Relaxed structures from a DFT study of BH2OC(CH3)(CHC(CH3)(O)) adsorbed on Rh(111)

They can include metastable forms and reference structures, such as a clean host or a free molecule. Learned potentials proposed many of the starting structures, and made any amorphous part.

A slab (BC5H9O2Rh64), relaxed in rev-vdW-DF2 with the first 32 atoms held:
81
Lattice="10.7803 0 0 -5.3901 9.336 0 0 0 25" pbc="T T F"
Rh 0 1.556 6
Rh 2.695 1.556 6
Rh 5.39 1.556 6
Rh 8.085 1.556 6
Rh -1.347 3.89 6
Rh 1.347 3.89 6
Rh 4.043 3.89 6
Rh 6.738 3.89 6
Rh -2.695 6.224 6
Rh 0 6.224 6
Rh 2.695 6.224 6
Rh 5.39 6.224 6
Rh -4.043 8.558 6
Rh -1.348 8.558 6
Rh 1.348 8.558 6
Rh 4.043 8.558 6
Rh 1.347 0.778 8.2
Rh 4.043 0.778 8.2
Rh 6.738 0.778 8.2
Rh 9.433 0.778 8.2
Rh 0 3.112 8.2
Rh 2.695 3.112 8.2
Rh 5.39 3.112 8.2
Rh 8.085 3.112 8.2
Rh -1.347 5.446 8.2
Rh 1.347 5.446 8.2
Rh 4.043 5.446 8.2
Rh 6.738 5.446 8.2
Rh -2.695 7.78 8.2
Rh 0 7.78 8.2
Rh 2.695 7.78 8.2
Rh 5.39 7.78 8.2
Rh 1.332 2.322 10.343
Rh 0.008 4.678 10.35
Rh -1.368 7.005 10.329
Rh 2.687 0.004 10.361
Rh 8.069 0.001 10.385
Rh 4.033 2.334 10.366
Rh 6.733 2.334 10.36
Rh -1.353 2.354 10.396
Rh -2.682 4.664 10.394
Rh 2.691 4.693 10.37
Rh 5.381 4.673 10.366
Rh 1.36 7.003 10.369
Rh 4.022 7.017 10.401
Rh 6.722 6.998 10.364
Rh 0.018 9.324 10.394
Rh 5.352 9.333 10.394
Rh -0.006 1.531 12.523
Rh 5.382 1.568 12.525
Rh 8.064 1.604 12.519
Rh 1.377 3.856 12.53
Rh 6.727 3.899 12.529
Rh 5.376 6.207 12.535
Rh -2.741 6.252 12.525
Rh -0.059 6.303 12.482
Rh -4.044 8.559 12.522
Rh -1.375 8.572 12.522
Rh 2.688 1.523 12.555
Rh 4.067 3.896 12.55
Rh 4.035 8.55 12.6
Rh -1.329 3.917 12.708
Rh 2.632 6.189 12.688
Rh 1.327 8.558 12.738
H 2.72 3.087 13.549
B 0.179 4.818 13.964
H -1.017 4.092 14.358
O 3.613 8.723 14.585
C 1.962 6.24 14.716
C 1.453 7.64 14.725
C 2.305 8.799 14.796
O 0.851 5.343 15.042
H 7.671 1.598 15.129
H 0.456 7.754 15.165
H 3.415 4.846 15.49
H 3.959 6.556 15.486
C 7.241 0.679 15.565
H 6.147 0.768 15.591
C 3.104 5.888 15.645
H 7.622 0.596 16.598
H 2.757 5.993 16.69

A slab (BC5H9O2Rh64), relaxed in rev-vdW-DF2 with the first 32 atoms held:
81
Lattice="10.7803 0 0 -5.3901 9.336 0 0 0 25" pbc="T T F"
Rh 0 1.556 6
Rh 2.695 1.556 6
Rh 5.39 1.556 6
Rh 8.085 1.556 6
Rh -1.347 3.89 6
Rh 1.347 3.89 6
Rh 4.043 3.89 6
Rh 6.738 3.89 6
Rh -2.695 6.224 6
Rh 0 6.224 6
Rh 2.695 6.224 6
Rh 5.39 6.224 6
Rh -4.043 8.558 6
Rh -1.348 8.558 6
Rh 1.348 8.558 6
Rh 4.043 8.558 6
Rh 1.347 0.778 8.2
Rh 4.043 0.778 8.2
Rh 6.738 0.778 8.2
Rh 9.433 0.778 8.2
Rh 0 3.112 8.2
Rh 2.695 3.112 8.2
Rh 5.39 3.112 8.2
Rh 8.085 3.112 8.2
Rh -1.347 5.446 8.2
Rh 1.347 5.446 8.2
Rh 4.043 5.446 8.2
Rh 6.738 5.446 8.2
Rh -2.695 7.78 8.2
Rh 0 7.78 8.2
Rh 2.695 7.78 8.2
Rh 5.39 7.78 8.2
Rh -1.35 7.005 10.344
Rh 2.693 0.003 10.354
Rh 8.078 -0.001 10.371
Rh 10.759 0.008 10.357
Rh 4.041 2.339 10.364
Rh 6.738 2.333 10.369
Rh -1.356 2.356 10.39
Rh 1.339 2.357 10.372
Rh -2.682 4.663 10.382
Rh -0.001 4.672 10.391
Rh 2.674 4.674 10.39
Rh 5.388 4.669 10.368
Rh 1.341 7.004 10.386
Rh 4.032 7.008 10.351
Rh 6.73 6.994 10.355
Rh 0.004 9.327 10.375
Rh -0.014 1.528 12.506
Rh 2.692 1.541 12.515
Rh 4.066 3.862 12.543
Rh 6.744 3.888 12.535
Rh -2.761 6.239 12.505
Rh -4.066 8.567 12.508
Rh -1.402 8.581 12.514
Rh 4.055 8.567 12.529
Rh 5.362 1.565 12.557
Rh 8.088 1.563 12.556
Rh 1.358 3.852 12.58
Rh -0.108 6.245 12.6
Rh 2.706 6.222 12.602
Rh 5.392 6.24 12.556
Rh -1.337 3.903 12.744
Rh 1.341 8.542 12.66
H 6.711 0.803 13.576
H 4.034 5.434 13.57
B 1.351 6.838 14.002
O 1.158 3.59 14.605
C -0.484 6.119 14.687
C -0.957 4.711 14.779
C -0.101 3.568 14.926
H -2.487 6.918 15.005
H -1.184 8.15 15.043
O 0.858 6.429 15.207
H -0.176 1.444 15.279
H -1.938 4.609 15.259
C -1.443 7.111 15.309
C -0.567 2.375 15.718
H 9.119 2.32 15.783
H -1.377 7.02 16.41
H -0.15 2.462 16.736

A slab (BC5H9O2Rh64), relaxed in rev-vdW-DF2 with the first 32 atoms held:
81
Lattice="10.7803 0 0 -5.3901 9.336 0 0 0 25" pbc="T T F"
Rh 0 1.556 6
Rh 2.695 1.556 6
Rh 5.39 1.556 6
Rh 8.085 1.556 6
Rh -1.347 3.89 6
Rh 1.347 3.89 6
Rh 4.043 3.89 6
Rh 6.738 3.89 6
Rh -2.695 6.224 6
Rh 0 6.224 6
Rh 2.695 6.224 6
Rh 5.39 6.224 6
Rh -4.043 8.558 6
Rh -1.348 8.558 6
Rh 1.348 8.558 6
Rh 4.043 8.558 6
Rh 1.347 0.778 8.2
Rh 4.043 0.778 8.2
Rh 6.738 0.778 8.2
Rh 9.433 0.778 8.2
Rh 0 3.112 8.2
Rh 2.695 3.112 8.2
Rh 5.39 3.112 8.2
Rh 8.085 3.112 8.2
Rh -1.347 5.446 8.2
Rh 1.347 5.446 8.2
Rh 4.043 5.446 8.2
Rh 6.738 5.446 8.2
Rh -2.695 7.78 8.2
Rh 0 7.78 8.2
Rh 2.695 7.78 8.2
Rh 5.39 7.78 8.2
Rh 0.003 0.006 10.366
Rh 5.383 0.002 10.378
Rh 8.092 0.003 10.351
Rh -1.351 2.346 10.391
Rh 1.331 2.338 10.371
Rh 4.036 2.331 10.363
Rh 6.741 2.343 10.363
Rh -2.687 4.663 10.377
Rh 0 4.686 10.379
Rh 2.688 4.671 10.355
Rh 5.398 4.671 10.357
Rh -4.021 6.996 10.389
Rh -1.357 6.999 10.354
Rh 1.339 7.008 10.364
Rh 4.05 7.016 10.361
Rh -2.684 9.328 10.384
Rh 2.689 1.567 12.528
Rh 1.382 3.905 12.517
Rh 4.029 3.895 12.523
Rh 6.673 3.903 12.522
Rh 2.702 6.229 12.517
Rh 5.353 6.214 12.522
Rh 1.382 8.551 12.529
Rh 5.342 1.582 12.555
Rh 8.041 1.559 12.592
Rh -1.307 3.963 12.638
Rh 0.004 6.282 12.555
Rh -1.365 8.543 12.578
Rh 4.023 8.532 12.556
Rh -4.052 8.567 12.553
Rh -0.003 1.576 12.668
Rh -2.776 6.204 12.686
H 6.693 0.789 13.559
H -5.369 9.329 13.564
B 9.284 2.362 13.988
O -0.869 7.256 14.325
C -1.15 4.261 14.749
C -2.227 5.252 14.715
C -2.064 6.688 14.658
H 0.942 3.845 15.099
H 7.598 4.903 15.124
H -3.013 8.571 15.124
O -1.577 2.945 15.225
H 0.528 5.589 15.188
C 0.172 4.576 15.406
C -2.938 7.551 15.534
H -3.947 7.127 15.631
H 0.035 4.469 16.498
H -2.48 7.618 16.537

A slab (BC5H9O2Rh64), relaxed in rev-vdW-DF2 with the first 32 atoms held:
81
Lattice="10.7803 0 0 -5.3901 9.336 0 0 0 25" pbc="T T F"
Rh 0 1.556 6
Rh 2.695 1.556 6
Rh 5.39 1.556 6
Rh 8.085 1.556 6
Rh -1.347 3.89 6
Rh 1.347 3.89 6
Rh 4.043 3.89 6
Rh 6.738 3.89 6
Rh -2.695 6.224 6
Rh 0 6.224 6
Rh 2.695 6.224 6
Rh 5.39 6.224 6
Rh -4.043 8.558 6
Rh -1.348 8.558 6
Rh 1.348 8.558 6
Rh 4.043 8.558 6
Rh 1.347 0.778 8.2
Rh 4.043 0.778 8.2
Rh 6.738 0.778 8.2
Rh 9.433 0.778 8.2
Rh 0 3.112 8.2
Rh 2.695 3.112 8.2
Rh 5.39 3.112 8.2
Rh 8.085 3.112 8.2
Rh -1.347 5.446 8.2
Rh 1.347 5.446 8.2
Rh 4.043 5.446 8.2
Rh 6.738 5.446 8.2
Rh -2.695 7.78 8.2
Rh 0 7.78 8.2
Rh 2.695 7.78 8.2
Rh 5.39 7.78 8.2
Rh 2.686 0 10.38
Rh 5.395 0.003 10.351
Rh 8.088 0.007 10.361
Rh 1.342 2.329 10.364
Rh 4.046 2.341 10.366
Rh 6.736 2.347 10.39
Rh 9.42 2.338 10.373
Rh -2.696 4.683 10.381
Rh -0.007 4.669 10.356
Rh 2.704 4.668 10.357
Rh 5.398 4.663 10.376
Rh -1.356 7.008 10.364
Rh 1.354 7.016 10.36
Rh 4.065 6.998 10.393
Rh 6.728 7 10.356
Rh -5.38 9.328 10.394
Rh -1.311 3.919 12.519
Rh 1.337 3.898 12.522
Rh 3.98 3.901 12.522
Rh 0.009 6.23 12.516
Rh 2.657 6.226 12.526
Rh 1.34 8.536 12.526
Rh -1.312 8.551 12.533
Rh 4.004 8.556 12.544
Rh 0.01 1.573 12.557
Rh 2.652 1.579 12.554
Rh 5.358 1.554 12.598
Rh 8.068 1.561 12.644
Rh 6.775 3.955 12.646
Rh -2.688 6.276 12.555
Rh -4.05 8.532 12.587
Rh 5.309 6.202 12.677
H 4.004 0.786 13.56
H 9.433 0.815 13.577
B 6.627 2.319 13.997
O -3.565 7.227 14.328
C 5.882 5.204 14.709
C 6.024 6.646 14.654
C 6.967 4.227 14.757
H -1.711 3.84 15.077
H 4.927 4.844 15.106
O 6.555 2.91 15.23
H -2.152 5.576 15.19
H 5.08 8.516 15.179
C -2.489 4.555 15.401
H 4.136 7.062 15.629
C 5.147 7.483 15.552
H 8.17 4.433 16.493
H 5.598 7.511 16.561

A slab (BC5H9O2Rh64), relaxed in rev-vdW-DF2 with the first 32 atoms held:
81
Lattice="10.7803 0 0 -5.3901 9.336 0 0 0 25" pbc="T T F"
Rh 0 1.556 6
Rh 2.695 1.556 6
Rh 5.39 1.556 6
Rh 8.085 1.556 6
Rh -1.347 3.89 6
Rh 1.347 3.89 6
Rh 4.043 3.89 6
Rh 6.738 3.89 6
Rh -2.695 6.224 6
Rh 0 6.224 6
Rh 2.695 6.224 6
Rh 5.39 6.224 6
Rh -4.043 8.558 6
Rh -1.348 8.558 6
Rh 1.348 8.558 6
Rh 4.043 8.558 6
Rh 1.347 0.778 8.2
Rh 4.043 0.778 8.2
Rh 6.738 0.778 8.2
Rh 9.433 0.778 8.2
Rh 0 3.112 8.2
Rh 2.695 3.112 8.2
Rh 5.39 3.112 8.2
Rh 8.085 3.112 8.2
Rh -1.347 5.446 8.2
Rh 1.347 5.446 8.2
Rh 4.043 5.446 8.2
Rh 6.738 5.446 8.2
Rh -2.695 7.78 8.2
Rh 0 7.78 8.2
Rh 2.695 7.78 8.2
Rh 5.39 7.78 8.2
Rh 1.354 2.332 10.346
Rh 2.679 0.017 10.391
Rh 10.776 0.002 10.352
Rh -1.341 2.327 10.361
Rh 4.028 2.333 10.36
Rh 6.73 2.33 10.355
Rh 0.014 4.661 10.37
Rh 2.69 4.674 10.364
Rh 5.365 4.675 10.372
Rh 8.078 4.675 10.352
Rh -1.351 7.005 10.359
Rh 1.364 6.993 10.392
Rh 4.014 7.015 10.45
Rh 6.714 7.012 10.361
Rh -0.004 9.332 10.367
Rh 2.705 9.328 10.389
Rh 5.383 1.547 12.522
Rh 8.041 1.587 12.522
Rh -0.051 1.658 12.519
Rh -1.4 3.917 12.515
Rh 4.085 3.882 12.521
Rh 6.728 3.892 12.52
Rh -2.707 6.21 12.521
Rh 5.394 6.197 12.532
Rh -0.05 6.255 12.515
Rh -1.334 8.564 12.526
Rh 1.337 8.576 12.539
Rh 2.667 1.537 12.632
Rh 1.302 3.922 12.584
Rh -4.002 8.518 12.59
Rh 2.654 6.21 12.669
Rh 4.043 8.595 12.672
B 0.255 0.14 14.07
H -4.159 8.441 14.252
H 4.489 8.971 14.441
C 2.348 3.157 14.451
C 2.055 1.724 14.64
H 3.427 3.364 14.624
C 1.572 4.405 14.643
O 2.26 5.554 14.596
O 0.657 1.345 14.76
H -0.286 5.288 15.263
H 3.959 1.272 15.545
H -0.231 3.502 15.454
C 0.35 4.429 15.529
H -2.561 9.237 15.529
C 2.903 0.989 15.653
H 0.68 4.561 16.575
H 2.566 1.253 16.672
